Relaxed structures: P2/c ScTaO4(110) on Pm-3m BaSnO3(110)

2 cells of ScTaO4(110) on 3 of BaSnO3(110), with [1-10] along [1-11]; the film is strained by −0.9% and −4.2% in the plane and +2.7% along its normal. The learned potential PET-MAD placed the film on the substrate, for up to three pairs of terminations. DFT then relaxed up to 6 Å on each side of the interface, with the rest of the substrate held and the rest of the film rigid, and the same atoms of each slab alone.

The interface (21 Ba, 143 O, 20 Sc, 21 Sn and 20 Ta atoms), relaxed in r2SCAN+rVV10:
225
Lattice="4.1233 5.8312 0 -8.2465 5.8312 0 0 0 53.76" pbc="T T F"
O -6.184 4.471 7.196
O -2.061 4.47 7.196
O 2.063 4.471 7.196
Ba -4.122 5.684 8.205
Ba 0.001 5.684 8.205
Ba -4.122 11.515 8.205
O 0.001 2.621 8.348
O -4.122 8.452 8.348
O 0.001 8.452 8.348
Sn -2.06 2.974 8.446
Sn 2.063 2.974 8.446
Sn -2.06 8.805 8.446
O -6.185 7.136 9.644
O -2.061 7.136 9.644
O 2.062 7.136 9.644
O -2.065 4.23 10.017
O 2.058 4.23 10.017
O -2.065 10.061 10.017
O -0.001 0.017 11.276
Ba -0.002 2.889 11.326
Sn -6.185 5.826 11.28
O -4.124 5.848 11.276
Sn -2.062 5.826 11.28
O -0.001 5.848 11.276
Sn 2.061 5.826 11.28
Ba -4.126 8.72 11.326
Ba -0.003 8.72 11.326
O -2.062 1.458 12.749
O -6.185 4.373 12.749
O -2.062 4.373 12.749
O 2.062 4.373 12.749
O -6.185 7.289 12.749
O -2.062 7.289 12.749
Ba 0 0 14.206
O -4.123 2.916 14.206
Sn -2.062 2.916 14.206
O 0 2.916 14.206
Sn 2.062 2.916 14.206
Ba -4.123 5.831 14.206
Ba 0 5.831 14.206
O -4.123 8.747 14.206
Sn -2.062 8.747 14.206
O -2.062 1.458 15.664
O -6.185 4.373 15.664
O -2.062 4.373 15.664
O 2.062 4.373 15.664
O -6.185 7.289 15.664
O -2.062 7.289 15.664
O 0 0 17.122
Ba -4.123 2.916 17.122
Ba 0 2.916 17.122
Sn -6.185 5.831 17.122
O -4.123 5.831 17.122
Sn -2.062 5.831 17.122
O 0 5.831 17.122
Sn 2.062 5.831 17.122
Ba -4.123 8.747 17.122
O -2.062 1.458 18.58
O -6.185 4.373 18.58
O -2.062 4.373 18.58
O 2.062 4.373 18.58
O -6.185 7.289 18.58
O -2.062 7.289 18.58
Ba 0 0 20.038
O -4.123 2.916 20.038
Sn -2.062 2.916 20.038
O 0 2.916 20.038
Sn 2.062 2.916 20.038
Ba -4.123 5.831 20.038
Ba 0 5.831 20.038
O -4.123 8.747 20.038
Sn -2.062 8.747 20.038
O -2.062 1.458 21.495
O -6.185 4.373 21.495
O -2.062 4.373 21.495
O 2.062 4.373 21.495
O -6.185 7.289 21.495
O -2.062 7.289 21.495
Ba -0.017 2.927 22.912
O -8.225 5.826 22.945
O -4.139 5.902 22.95
Ba -4.143 8.733 22.927
Ba 0.009 8.728 22.937
Sn -6.18 5.825 22.952
Sn -2.067 5.824 22.969
O -0.002 5.826 22.979
Sn 2.066 5.838 22.963
O -2.28 4.292 24.269
O 2.176 4.324 24.324
O -2.01 10.152 24.429
O -2.035 1.45 24.476
O -6.205 7.171 24.533
O -1.988 7.272 24.467
O 0.015 3.073 25.507
O -4.198 8.64 25.837
Ba -4.138 11.495 25.775
Sn 1.975 2.902 25.861
Sn -1.935 3.075 25.906
Ba -4.202 5.813 25.907
Ba 0.184 5.97 25.911
Sn -2.16 8.705 25.886
O -3.94 2.841 26.305
O -1.797 4.833 26.877
O 1.998 4.463 27.111
O -5.88 4.239 27.338
O -1.404 1.587 27.435
O -1.936 7.491 27.483
O -6.808 7.465 27.571
Ta -0.517 8.895 28.46
Sc -2.239 5.8 28.555
Ta -0.087 1.413 28.693
O -3.081 3.932 28.756
Sc 1.97 4.308 29.026
O -4.22 6.411 28.983
O 0.136 7.163 29.044
O -4.366 11.152 28.984
O 0.031 3.414 29.202
O -1.304 9.551 30.096
O -5.357 8.82 30.197
O -1.078 1.583 30.429
O -1.536 5.576 30.423
Sc -3.222 9.994 30.496
Ta -4.885 6.955 30.58
O -6.72 6.309 30.72
Ta -0.973 3.788 30.891
O 1.16 4.971 30.918
Sc 1.016 7.029 30.868
O -3.14 7.909 31.08
O -2.707 3.212 31.252
O -3.991 5.726 31.855
O -4.548 10.611 31.959
O 0.285 2.928 32.088
O -0.557 7.567 32.068
Sc 0.03 0.913 32.235
Sc -4.356 3.768 32.247
Ta 2.091 3.837 32.324
Ta -2.182 6.643 32.257
O -1.324 4.925 32.72
O -5.477 7.929 32.673
O -2.153 9.908 32.791
O 2.123 6.855 32.862
O 1.413 4.33 33.97
O -2.71 7.245 33.97
O -3.353 3.324 34.074
O -7.476 6.239 34.074
Ta 1.53 7.437 34.538
Ta -2.593 10.353 34.538
Sc -0.582 4.54 34.56
Sc -4.705 7.455 34.56
O -0.781 2.546 34.841
O -4.904 5.462 34.841
O -0.117 6.549 34.804
O -4.24 9.465 34.804
O -2.191 5.131 35.746
O 2.599 6.22 35.712
O -6.314 8.047 35.746
O -1.524 9.135 35.712
Ta 0.285 1.33 36.017
Ta -3.839 4.246 36.017
Sc 2.397 4.226 35.993
Sc -1.726 7.142 35.993
O -3.078 2.526 36.477
O -7.202 5.441 36.477
O 0.402 4.439 36.584
O -3.721 7.354 36.584
O -0.249 1.856 37.735
O -4.373 4.772 37.735
O -0.893 6.682 37.838
O -5.016 9.597 37.838
Sc -2.245 2.066 38.324
Sc -6.368 4.982 38.324
Ta -0.133 4.964 38.302
Ta -4.256 7.879 38.302
O -1.779 4.076 38.569
O 1.68 5.904 38.605
O -5.903 6.991 38.569
O -2.443 8.82 38.605
O 0.936 3.746 39.476
O -3.187 6.662 39.476
O 0.27 8.489 39.511
O -3.853 11.405 39.511
Sc 0.734 1.753 39.757
Sc -3.389 4.669 39.757
Ta 2.745 4.688 39.781
Ta -1.378 7.603 39.781
O -0.618 5.884 40.242
O -4.741 8.799 40.242
O -1.26 1.965 40.348
O -5.384 4.881 40.348
O 2.149 5.214 41.478
O -1.974 8.13 41.478
O -2.564 4.183 41.602
O -6.687 7.098 41.602
Ta -1.816 2.461 42.061
Ta -5.94 5.377 42.061
Sc 0.162 5.417 42.096
Sc -3.961 8.332 42.096
O 0.639 7.457 42.329
O -3.485 10.373 42.329
O -0.005 3.426 42.403
O -4.128 6.342 42.403
O -0.739 1.224 43.192
O -4.862 4.139 43.192
O -1.458 5.993 43.247
O -5.581 8.908 43.247
Ta 1.051 2.143 43.543
Ta -3.072 5.058 43.543
Sc 3.064 5.088 43.47
Sc -1.059 8.004 43.47
O -2.213 3.382 44.069
O 1.129 5.482 44.103
O -6.336 6.298 44.069
O -2.994 8.398 44.103
O 0.546 2.561 45.265
O -3.578 5.477 45.265
O -0.563 7.568 45.36
O -4.687 10.483 45.36
Ta 0.588 6.214 45.75
Ta -3.535 9.13 45.75
Sc -1.238 3.108 45.853
Sc -5.362 6.024 45.853
O 1.973 7.239 46.51
O -2.151 10.155 46.51
O -0.424 4.852 46.555
O -4.548 7.767 46.555

The strained slab of P2/c ScTaO4(110) alone (80 O, 20 Sc and 20 Ta atoms), relaxed in r2SCAN+rVV10:
120
Lattice="4.1233 5.8312 0 -8.2465 5.8312 0 0 0 32" pbc="T T F"
O 0.554 1.433 6.596
O -3.569 4.349 6.596
O 2.272 4.882 6.652
O -1.851 7.797 6.652
Sc 1.372 3.172 7.294
Sc -2.751 6.088 7.294
Ta 3.657 5.912 7.404
Ta -0.466 8.827 7.404
O 0.682 7.477 7.81
O -3.441 10.393 7.81
O -0.402 3.723 7.91
O -4.525 6.638 7.91
O -0.996 0.803 9.052
O -5.119 3.719 9.052
O -1.792 5.817 9.093
O -5.915 8.733 9.093
Ta -0.916 4.144 9.631
Ta -5.04 7.06 9.631
Sc 1.194 7.033 9.689
Sc -2.929 9.948 9.689
O -2.532 3.208 9.917
O -6.655 6.124 9.917
O 0.874 5.069 9.975
O -3.25 7.984 9.975
O 0.135 2.858 10.764
O -3.989 5.773 10.764
O -0.503 7.576 10.834
O -4.626 10.492 10.834
Sc -0.026 0.868 11.067
Sc -4.15 3.784 11.067
Ta 1.949 3.83 11.094
Ta -2.175 6.745 11.094
O -1.418 5.023 11.556
O -5.542 7.939 11.556
O 2.109 6.907 11.682
O -2.014 9.822 11.682
O 1.402 4.325 12.813
O -2.721 7.241 12.813
O -3.365 3.319 12.917
O -7.488 6.235 12.917
Sc -0.594 4.535 13.403
Ta 1.518 7.432 13.381
Sc -4.717 7.45 13.403
Ta -2.605 10.348 13.381
O -0.128 6.545 13.647
O -4.252 9.46 13.647
O -0.792 2.542 13.684
O -4.915 5.457 13.684
O -2.202 5.127 14.589
O 2.587 6.215 14.554
O -6.326 8.042 14.589
O -1.536 9.13 14.554
Sc 2.385 4.222 14.836
Sc -1.738 7.138 14.836
Ta 0.273 1.325 14.86
Ta -3.85 4.241 14.86
O -3.09 2.521 15.32
O -7.213 5.437 15.32
O 0.391 4.434 15.426
O -3.733 7.349 15.426
O -0.261 1.852 16.578
O -4.384 4.767 16.578
O -0.904 6.677 16.681
O -5.028 9.593 16.681
Ta -0.144 4.959 17.145
Ta -4.268 7.875 17.145
Sc -2.256 2.062 17.167
Sc -6.38 4.977 17.167
O -1.791 4.071 17.411
O 1.668 5.899 17.448
O -5.914 6.987 17.411
O -2.455 8.815 17.448
O 0.924 3.741 18.319
O -3.199 6.657 18.319
O 0.258 8.485 18.353
O -3.865 11.4 18.353
Sc 0.722 1.748 18.6
Sc -3.401 4.664 18.6
Ta 2.733 4.683 18.624
Ta -1.39 7.599 18.624
O -0.63 5.879 19.084
O -4.753 8.795 19.084
O -1.272 1.96 19.191
O -5.395 4.876 19.191
O 2.138 5.209 20.321
O -1.986 8.125 20.321
O -2.576 4.178 20.444
O -6.699 7.093 20.444
Ta -1.828 2.457 20.903
Ta -5.951 5.372 20.903
Sc 0.15 5.412 20.939
Sc -3.973 8.328 20.939
O -0.017 3.422 21.245
O -4.14 6.337 21.245
O 0.627 7.452 21.172
O -3.496 10.368 21.172
O -0.75 1.219 22.035
O -4.873 4.135 22.035
O -1.47 5.988 22.09
O -5.593 8.904 22.09
Sc 3.053 5.084 22.313
Sc -1.071 7.999 22.313
Ta 1.04 2.138 22.385
Ta -3.084 5.054 22.385
O -2.224 3.378 22.912
O 1.118 5.478 22.945
O -6.347 6.293 22.912
O -3.006 8.393 22.945
O 0.534 2.557 24.107
O -3.589 5.472 24.107
O -0.575 7.563 24.203
O -4.698 10.479 24.203
Ta 0.576 6.21 24.593
Ta -3.547 9.125 24.593
Sc -1.25 3.104 24.696
Sc -5.373 6.019 24.696
O -0.436 4.847 25.398
O 1.961 7.235 25.353
O -4.559 7.763 25.398
O -2.162 10.15 25.353
